Relaxed structures from a DFT study of an adlayer of atomic O on Si-terminated IrSi(011) (axes b < a < c)

They can include metastable forms and reference structures, such as a clean host or a free molecule. Learned potentials proposed many of the starting structures, and made any amorphous part.

A slab (Ir48O24Si48), relaxed in rev-vdW-DF2 with the first 48 atoms held:
120
Lattice="13.176 0 0 -5.5698 11.9409 0 0 0 22.5" pbc="T T F"
Si 6.923 2.416 6
Si -0.296 2.818 6
Si 2.237 5.401 6
Si 8.194 5.803 6
Si -2.449 8.386 6
Si 3.507 8.788 6
Si 6.04 11.371 6
Si -1.179 11.774 6
Ir 0.398 0.6 6.788
Ir 4.62 2.107 6.788
Ir 8.888 3.585 6.788
Ir -0.066 5.092 6.788
Ir 4.201 6.571 6.788
Ir 8.423 8.078 6.788
Ir -0.485 9.556 6.788
Ir 3.737 11.063 6.788
Ir 6.696 0.194 7.05
Ir 10.963 1.672 7.05
Ir 2.009 3.179 7.05
Ir 6.277 4.657 7.05
Ir -2.677 6.164 7.05
Ir 1.59 7.643 7.05
Ir 5.812 9.15 7.05
Ir -3.096 10.628 7.05
Si 2.703 0.961 7.837
Si 8.66 1.364 7.837
Si 11.193 3.947 7.837
Si 3.973 4.349 7.837
Si 6.506 6.932 7.837
Si -0.713 7.334 7.837
Si 1.82 9.917 7.837
Si 7.777 10.319 7.837
Si 12.434 0.724 8.916
Si 5.215 1.126 8.916
Si 7.747 3.709 8.916
Si 0.528 4.111 8.916
Si 3.061 6.694 8.916
Si 9.018 7.096 8.916
Si -1.625 9.68 8.916
Si 4.331 10.082 8.916
Ir 10.131 0.415 9.704
Ir 1.222 1.894 9.704
Ir 5.444 3.401 9.704
Ir 9.712 4.879 9.704
Ir 0.758 6.386 9.704
Ir 5.025 7.864 9.704
Ir -3.929 9.371 9.704
Ir 0.339 10.849 9.704
Ir 2.832 4.488 9.956
Ir 7.12 5.946 9.96
Ir 6.635 10.458 9.956
Ir -2.252 11.916 9.96
Ir 7.562 1.531 10.085
Ir -1.811 7.502 10.085
Ir -1.337 3.005 10.293
Ir 2.466 8.976 10.292
Si 4.85 5.648 10.635
Si -4.523 11.619 10.635
Si 3.516 2.278 10.652
Si 7.319 8.248 10.652
Si 9.55 2.603 10.921
Si 0.178 8.574 10.921
Si -1.277 5.357 10.979
Si 2.526 11.327 10.978
Si 5.937 2.339 11.715
Si 8.428 4.771 11.69
Si 1.262 5.203 11.694
Si -3.436 8.309 11.715
Si -0.945 10.74 11.69
Si 5.065 11.173 11.694
Si 0.049 1.731 11.957
Si 3.852 7.702 11.957
Ir 2.016 2.981 12.36
Ir 6.1 4.591 12.406
Ir 5.819 8.952 12.36
Ir -3.273 10.561 12.406
Ir 4.108 1.212 12.613
Ir 3.677 5.479 12.573
Ir 7.911 7.182 12.613
Ir 7.48 11.448 12.572
Ir -0.482 4.105 12.846
Ir 3.321 10.076 12.846
O 9.321 5.517 12.944
O -0.052 11.488 12.944
O 10.966 0.274 12.984
Ir 8.04 2.763 12.959
O 1.593 6.245 12.983
Ir -1.333 8.733 12.959
Ir 10.678 2.484 13.076
Ir 1.305 8.455 13.076
Ir 7.597 0.353 13.322
Ir -1.775 6.323 13.322
O -0.548 2.187 13.546
O 3.255 8.158 13.546
O 2.782 0.067 14.136
O 4.965 4.072 14.072
O 6.584 6.038 14.138
O -4.407 10.042 14.071
Si 9.828 4.338 14.202
Si 0.455 10.309 14.201
Si 9.721 0.277 14.285
Si 0.349 6.247 14.285
O 6.66 1.938 14.416
Si 5.12 2.477 14.38
O 1.874 2.734 14.396
O -2.713 7.908 14.416
Si 8.923 8.447 14.38
O 5.678 8.706 14.396
Si 2.897 1.558 14.686
O 8.389 3.788 14.679
O 0.324 4.697 14.703
Si 6.7 7.53 14.686
O -0.984 9.758 14.679
O 4.126 10.668 14.703
O 10.286 1.63 14.968
O -2.372 5.313 15.024
O 0.914 7.6 14.968
O 1.43 11.284 15.024
O 4.161 1.983 15.66
O 7.964 7.955 15.66

A slab (Ir48O24Si48), relaxed in rev-vdW-DF2 with the first 48 atoms held:
120
Lattice="13.176 0 0 -5.5698 11.9409 0 0 0 22.5" pbc="T T F"
Si 6.923 2.416 6
Si -0.296 2.818 6
Si 2.237 5.401 6
Si 8.194 5.803 6
Si -2.449 8.386 6
Si 3.507 8.788 6
Si 6.04 11.371 6
Si -1.179 11.774 6
Ir 0.398 0.6 6.788
Ir 4.62 2.107 6.788
Ir 8.888 3.585 6.788
Ir -0.066 5.092 6.788
Ir 4.201 6.571 6.788
Ir 8.423 8.078 6.788
Ir -0.485 9.556 6.788
Ir 3.737 11.063 6.788
Ir 6.696 0.194 7.05
Ir 10.963 1.672 7.05
Ir 2.009 3.179 7.05
Ir 6.277 4.657 7.05
Ir -2.677 6.164 7.05
Ir 1.59 7.643 7.05
Ir 5.812 9.15 7.05
Ir -3.096 10.628 7.05
Si 2.703 0.961 7.837
Si 8.66 1.364 7.837
Si 11.193 3.947 7.837
Si 3.973 4.349 7.837
Si 6.506 6.932 7.837
Si -0.713 7.334 7.837
Si 1.82 9.917 7.837
Si 7.777 10.319 7.837
Si 12.434 0.724 8.916
Si 5.215 1.126 8.916
Si 7.747 3.709 8.916
Si 0.528 4.111 8.916
Si 3.061 6.694 8.916
Si 9.018 7.096 8.916
Si -1.625 9.68 8.916
Si 4.331 10.082 8.916
Ir 10.131 0.415 9.704
Ir 1.222 1.894 9.704
Ir 5.444 3.401 9.704
Ir 9.712 4.879 9.704
Ir 0.758 6.386 9.704
Ir 5.025 7.864 9.704
Ir -3.929 9.371 9.704
Ir 0.339 10.849 9.704
Ir 2.768 4.417 9.85
Ir 7.454 1.431 9.851
Ir -1.919 7.401 9.85
Ir 6.571 10.387 9.851
Ir 3.337 0.011 9.98
Ir -1.35 2.997 9.979
Ir 7.14 5.982 9.98
Ir 2.454 8.967 9.981
Si 9.496 2.647 10.524
Si 4.809 5.632 10.524
Si 0.123 8.618 10.524
Si -4.564 11.603 10.524
Si 3.511 2.261 10.712
Si -1.176 5.246 10.712
Si 7.314 8.232 10.711
Si 2.627 11.218 10.711
Si 0.072 1.776 11.928
Si 8.561 4.761 11.927
Si 3.874 7.746 11.927
Si -0.813 10.732 11.926
Si 5.784 2.206 12.002
Si 1.096 5.193 12.004
Si -3.59 8.178 12.002
Si 4.901 11.163 12.001
Ir 10.915 1.563 12.208
Ir 6.228 4.547 12.207
Ir 1.54 7.532 12.207
Ir -3.146 10.518 12.208
Ir 6.644 0.004 12.364
Ir 8.231 2.538 12.392
Ir 1.959 2.99 12.363
Ir 3.543 5.524 12.391
Ir -2.728 5.975 12.363
Ir -1.144 8.509 12.391
Ir 5.761 8.96 12.363
Ir 7.347 11.495 12.392
Ir 3.855 1.096 12.847
Ir -0.831 4.082 12.848
Ir 7.658 7.067 12.846
Ir 2.973 10.052 12.845
O 10.413 0.12 13.541
O -0.7 2.169 13.539
O 5.727 3.105 13.541
O 7.789 5.154 13.538
O 1.04 6.091 13.543
O 3.103 8.14 13.537
O -3.647 9.076 13.542
O -1.584 11.124 13.538
O 7.661 0.93 13.902
O 2.974 3.914 13.901
O -1.713 6.901 13.901
O 6.776 9.885 13.901
Si 5.076 5.839 14.049
Si 0.389 8.826 14.048
O 2.047 1.273 14.079
Si 9.763 2.854 14.051
O 10.536 4.258 14.078
O 5.849 7.244 14.075
O 1.163 10.23 14.074
Si -4.296 11.81 14.051
Si 9.061 0.313 14.567
Si 4.375 3.298 14.566
Si -0.312 6.285 14.567
Si 8.177 9.269 14.567
O 4.312 1.749 14.949
O 8.113 7.72 14.948
O 3.427 10.705 14.948
O -0.376 4.737 14.951
O 9.624 1.745 15.277
O 4.938 4.731 15.276
O 0.25 7.719 15.276
O -4.437 10.701 15.277
